Relaxed point defects in CoLi3N2 (Ibam)

Each is one defect in a periodic cell, named by the atoms that it adds and removes. Nearby atoms may have rearranged, and its site needn't be the most stable one. Unless it was free, the lattice is the bulk crystal's, which may come from another functional.

One N vacancy (Co20Li60N39, net moment 1 μB), relaxed in r2SCAN:
119
Lattice="-9.5228 0.0029 4.7133 -4.7585 -9.5326 0 -2.3735 -23.8344 7.07" pbc="T T T"
Li -2.182 -2.468 1.02
Li -4.69 -11.991 1.183
Co -4.726 -9.543 1.181
Li -2.38 -7.239 1.197
Li -4.761 -7.093 1.186
Li -4.767 -4.794 1.187
Co -2.388 -4.822 1.164
N -6.067 -13.188 2.345
N -3.683 -10.632 2.351
N -5.86 -8.46 2.358
N -1.05 -8.423 2.379
N -3.46 -5.902 2.35
N -6.069 -3.636 2.354
Li -7.128 -16.752 3.545
Co -7.15 -14.336 3.538
Li -4.788 -14.296 3.529
Co -2.415 -14.293 3.518
Li -4.678 -11.991 3.517
Li -2.335 -11.841 3.526
Co -4.786 -9.545 3.532
Li -2.404 -9.527 3.54
Li -7.137 -7.205 3.53
Li -4.756 -7.094 3.528
Co -7.127 -4.752 3.535
Li -4.749 -4.788 3.527
Li -7.166 -2.307 3.514
Co -4.793 -19.058 3.55
Li -4.754 -16.606 3.553
Li -9.574 -12.055 3.628
Li -7.152 -9.486 3.626
Co -9.678 -9.424 3.639
Li -9.49 -7.023 3.556
Li -6.935 -12.006 3.692
N -5.811 -20.172 4.718
N -8.466 -17.963 4.712
N -3.694 -17.951 4.726
N -10.843 -15.41 4.708
N -6.063 -15.413 4.725
N -8.22 -13.172 4.704
N -3.428 -13.183 4.69
N -5.814 -10.659 4.711
N -10.568 -10.631 4.705
N -13.229 -8.426 4.717
N -8.451 -8.415 4.731
N -10.83 -5.876 4.706
N -8.185 -3.645 4.709
Li -4.746 -23.841 5.847
Li -7.106 -28.594 5.908
Li -7.15 -26.277 5.859
Li -9.476 -23.827 5.881
Co -7.08 -23.83 5.857
Li -9.535 -21.524 5.882
Li -4.771 -21.519 5.9
Li -7.151 -21.383 5.876
Li -11.844 -19.076 5.934
Co -9.476 -19.067 5.888
Li -7.099 -19.063 5.896
Co -4.719 -19.064 5.896
Li -11.905 -16.754 5.885
Li -7.141 -16.737 5.898
Li -9.524 -16.603 5.885
Li -4.775 -16.609 5.892
Li -14.277 -14.293 5.891
Co -11.881 -14.296 5.886
Li -9.496 -14.283 5.87
Co -7.108 -14.292 5.906
Li -9.507 -11.977 5.919
Li -7.176 -11.851 5.945
Li -11.872 -11.845 5.876
Li -11.845 -9.528 5.901
Co -9.442 -9.529 5.93
Li -9.528 -7.081 5.91
N -8.458 -29.712 7.074
N -5.826 -27.488 7.078
N -3.44 -24.957 7.073
N -8.181 -24.935 7.083
N -10.833 -22.714 7.082
N -6.071 -22.714 7.055
N -13.204 -20.175 7.096
N -8.451 -20.175 7.066
N -10.568 -17.955 7.068
N -5.808 -17.95 7.074
N -12.954 -15.404 7.062
N -8.206 -15.398 7.067
N -10.841 -13.178 7.057
Li -4.732 -23.775 8.146
Co -9.528 -28.586 8.246
Li -7.187 -26.36 8.163
Li -9.604 -23.853 8.239
Co -7.287 -23.728 8.151
Li -9.518 -21.513 8.223
Li -7.103 -21.325 8.23
Co -9.543 -19.064 8.243
Li -11.889 -16.749 8.232
Li -9.507 -16.608 8.225
Li -9.558 -14.296 8.217
Li -9.512 -31.037 8.255
Li -11.903 -26.268 8.252
Li -9.53 -26.142 8.26
Co -11.943 -23.825 8.261
Li -14.255 -21.512 8.265
Li -11.88 -21.375 8.27
Li -11.924 -19.063 8.274
Li -7.157 -19.036 8.25
N -10.568 -29.694 9.426
N -13.215 -27.476 9.417
N -15.598 -24.944 9.402
N -10.854 -24.943 9.433
N -8.143 -22.759 9.429
N -12.971 -22.715 9.433
N -10.571 -20.181 9.426
Li -14.32 -26.144 10.547
Li -14.284 -31.031 10.627
Co -14.256 -28.585 10.59
Li -11.882 -28.571 10.604
Li -11.921 -26.277 10.6
Li -9.594 -23.852 10.609
Co -11.924 -23.829 10.612
Li -11.91 -21.372 10.613
